Relaxed surfaces of Sc4As3 (Pnma)

Miller indices refer to the conventional cell with roughly a = 13.4 Å, b = 3.8 Å, c = 11.5 Å. A slab's termination, or an adsorbate's site, needn't be the most stable one. Unless it was free, the lattice is the bulk crystal's, which may come from another functional.

A (001) slab (12 As and 16 Sc atoms, net moment 8 μB), relaxed in r2SCAN+rVV10 with the first 12 atoms held:
28
Lattice="3.7156 0 0 0 13.4147 0 0 0 27.2735" pbc="T T F"
As 0.929 8.372 11.441
As 2.787 1.616 11.693
Sc 0.929 5.707 11.804
Sc 0.929 13.071 12.066
Sc 0.929 2.879 13.411
As 2.787 11.607 13.518
As 2.787 4.9 13.755
Sc 0.929 9.587 13.862
Sc 0.929 6.364 15.207
Sc 0.929 12.414 15.47
As 2.787 8.324 15.581
As 0.929 1.665 15.833
Sc 2.787 3.662 7.567
As 0.929 1.87 7.826
Sc 2.787 0.332 9.163
Sc 2.787 7.584 9.586
As 0.929 11.872 9.678
As 2.787 4.988 9.898
Sc 0.929 2.984 10.279
Sc 2.787 10.464 10.974
Sc 2.787 3.756 16.299
Sc 0.929 9.692 16.995
As 2.787 11.695 17.376
As 0.929 5.165 17.596
Sc 2.787 0.877 17.688
Sc 2.787 7.04 18.111
As 0.929 8.577 19.448
Sc 2.787 10.369 19.706

A (102) slab (24 As and 32 Sc atoms, net moment 13.8 μB), relaxed in r2SCAN+rVV10 with the first 19 atoms held:
56
Lattice="3.7156 0 0 0 29.3591 0 0 0 26.7205" pbc="T T F"
Sc 0.929 16.31 11.227
As 0.929 22.431 11.437
As 2.787 26.231 12.021
As 0.929 0.552 12.103
As 2.787 4.352 12.688
Sc 2.787 10.473 12.898
Sc 2.787 14.278 13.211
Sc 0.929 24.518 13.179
As 0.929 8.465 13.393
Sc 2.787 18.192 13.438
Sc 2.787 21.683 13.358
Sc 0.929 27.623 13.517
As 0.929 12.335 13.666
Sc 0.929 2.645 13.823
As 0.929 16.205 13.944
Sc 0.929 5.882 14.144
As 0.929 20.044 14.495
As 2.787 23.84 15.077
Sc 2.787 8.642 15.428
Sc 2.787 22.745 7.514
As 0.929 20.852 7.956
Sc 2.787 26.618 7.975
Sc 2.787 1.126 8.086
Sc 2.787 4.729 8.173
As 0.929 24.647 8.173
As 0.929 28.536 8.333
Sc 0.929 18.366 8.697
As 0.929 3.001 9.031
As 2.787 6.846 9.691
Sc 2.787 20.93 10.016
As 2.787 10.605 10.266
Sc 2.787 24.167 10.31
Sc 0.929 8.668 10.511
As 2.787 14.471 10.56
Sc 2.787 28.52 10.58
As 2.787 18.298 10.677
Sc 0.929 5.166 10.825
Sc 0.929 12.53 10.801
Sc 2.787 2.28 10.96
Sc 2.787 11.977 15.729
As 2.787 27.684 15.739
As 2.787 2.211 15.991
Sc 2.787 16.061 16.029
Sc 0.929 25.722 16.002
Sc 0.929 0.244 16.14
As 2.787 6.03 16.146
Sc 2.787 19.253 16.325
Sc 0.929 22.121 16.332
Sc 0.929 4.127 16.625
As 0.929 10.253 16.759
As 0.929 17.527 17.454
As 2.787 13.859 17.786
As 2.787 21.253 18.138
Sc 0.929 12.07 18.633
Sc 0.929 15.395 18.987
Sc 0.929 19.67 19.053

A (103) slab (36 As and 48 Sc atoms, net moment 24.8 μB), relaxed in r2SCAN+rVV10 with the first 35 atoms held:
84
Lattice="3.7156 0 0 0 41.9729 0 0 0 28.1319" pbc="T T F"
Sc 2.787 6.365 11.621
As 2.787 3.706 12.03
As 0.929 17.791 12.175
Sc 0.929 25.433 12.189
As 2.787 31.577 12.157
Sc 0.929 1.651 12.261
Sc 2.787 9.533 12.359
Sc 0.929 29.737 13.061
Sc 2.787 13.837 13.231
As 2.787 21.479 13.245
Sc 2.787 37.619 13.159
As 0.929 7.693 13.263
As 0.929 35.564 13.39
Sc 0.929 32.906 13.799
Sc 2.787 16.872 13.968
Sc 2.787 41.351 13.964
Sc 0.929 19.706 14.159
As 0.929 39.366 14.163
As 2.787 11.385 14.336
As 2.787 25.214 14.289
Sc 0.929 23.178 14.534
Sc 2.787 3.23 14.697
As 0.929 1.195 14.941
As 0.929 15.023 14.894
Sc 2.787 6.702 15.071
As 2.787 29.015 15.068
Sc 0.929 9.536 15.262
Sc 0.929 27.03 15.266
Sc 2.787 35.476 15.431
As 2.787 32.817 15.84
As 0.929 4.929 15.986
Sc 0.929 12.571 15.999
As 2.787 18.715 15.968
Sc 0.929 30.762 16.071
Sc 2.787 38.644 16.169
Sc 2.787 32.674 7.716
As 0.929 31.032 8.492
Sc 2.787 22.316 8.707
Sc 2.787 8.482 9.389
As 0.929 20.651 9.444
Sc 2.787 26.578 9.458
As 2.787 34.531 9.541
As 0.929 6.546 9.58
Sc 0.929 3.99 10.048
Sc 2.787 29.848 10.039
As 0.929 10.276 10.291
Sc 2.787 12.238 10.384
As 2.787 24.221 10.58
Sc 0.929 32.824 10.57
Sc 0.929 36.24 10.561
As 2.787 38.154 10.565
As 0.929 27.928 10.892
As 0.929 14.082 11.018
Sc 2.787 16.048 11.014
Sc 2.787 19.621 11.16
Sc 0.929 39.959 11.362
As 2.787 41.906 11.361
Sc 0.929 22.398 11.502
Sc 0.929 16.86 16.863
Sc 2.787 0.773 16.988
As 0.929 36.817 17.01
As 2.787 8.565 17.134
Sc 2.787 24.892 17.065
As 0.929 22.815 17.291
Sc 0.929 20.083 17.531
Sc 2.787 3.886 17.7
As 0.929 26.606 17.902
Sc 2.787 28.544 17.862
Sc 0.929 6.706 18.109
Sc 0.929 10.346 18.218
As 2.787 12.321 18.212
Sc 2.787 32.172 18.427
As 2.787 40.316 18.406
As 0.929 2.026 18.592
As 0.929 30.387 18.737
Sc 0.929 14.17 18.848
As 2.787 16.137 18.937
Sc 0.929 38.441 19.056
Sc 2.787 22.441 19.22
As 2.787 19.881 19.585
As 2.787 5.608 19.782
Sc 0.929 17.954 19.797
Sc 0.929 41.671 19.816
Sc 0.929 3.916 20.472

A (111) slab (36 As and 48 Sc atoms, net moment 14.7 μB), relaxed in r2SCAN+rVV10:
84
Lattice="12.4879 0 0 1.1055 13.8758 0 0 0 25.2535" pbc="T T F"
As 0.709 0.041 7.777
Sc 4.661 1.866 7.952
Sc 9.381 1.987 8.234
Sc 3.104 5.055 8.162
As 9.662 6.644 8.271
Sc 7.303 7.724 8.291
Sc 6.07 10.752 8.446
Sc 11.882 7.844 8.492
As 10.055 13.376 8.504
As 7.001 2.912 8.716
Sc 12.49 12.404 8.798
As 5.235 6.286 8.999
As 5.85 13.334 8.991
As 3.687 9.933 9.152
As 2.935 2.906 9.535
As 1.086 6.179 9.545
Sc 3.297 12.615 9.553
Sc 9.129 11.259 9.719
As 11.489 9.969 9.88
Sc 0.648 1.383 10.022
Sc 6.91 0.522 10.083
As 10.893 2.761 10.17
Sc 10.987 5.359 10.334
As 7.247 9.411 10.42
Sc 5.236 3.989 10.521
Sc 3.277 7.407 10.555
Sc 1.556 10.281 10.597
Sc 9.545 8.049 10.754
Sc 9.895 0.366 11.119
Sc 3.716 0.978 11.222
Sc 8.386 3.088 11.235
As 13.406 12.889 11.353
Sc 1.806 4.364 11.468
Sc 6.314 7.042 11.506
Sc 12.545 7.834 11.698
Sc 4.797 9.936 11.676
As 8.656 5.671 11.826
As 9.031 12.591 12.018
As 6.02 2.035 12.256
Sc 11.376 11.186 12.343
As 4.129 5.551 12.454
As 4.551 12.492 12.534
As 2.409 8.911 12.719
As 1.726 1.977 12.799
Sc 8.072 10.218 12.91
As 12.322 5.493 12.998
As 10.417 8.812 13.235
As 9.687 1.857 13.428
Sc 2.163 11.467 13.578
Sc 6.903 13.57 13.556
Sc 12.028 0.485 13.748
Sc 4.049 3.163 13.786
As 6.042 8.515 13.901
Sc 9.957 4.44 14.019
Sc 2.139 6.55 14.032
Sc 8.448 7.161 14.134
Sc 9.903 13.355 14.5
Sc 2.577 0.121 14.699
Sc 0.619 3.539 14.733
Sc 5.404 11.123 14.656
As 12.201 11.993 14.834
Sc 7.356 2.169 14.919
As 7.45 4.767 15.083
Sc 5.207 6.145 15.232
Sc 11.433 7.006 15.171
As 7.959 11.435 15.373
Sc 10.32 10.145 15.535
As 4.769 1.349 15.709
As 2.92 4.622 15.719
Sc 3.663 8.789 15.7
As 3.274 11.47 16.101
As 0.62 1.242 16.255
As 1.111 8.07 16.262
As 11.342 4.616 16.538
Sc 6.958 8.999 16.455
As 9.393 8.027 16.75
Sc 0.891 10.651 16.807
Sc 7.566 13.56 16.762
As 8.681 0.883 16.983
Sc 8.961 5.54 17.02
Sc 12.146 13.679 16.962
Sc 2.751 2.473 17.092
Sc 1.194 5.661 17.302
As 5.145 7.487 17.477
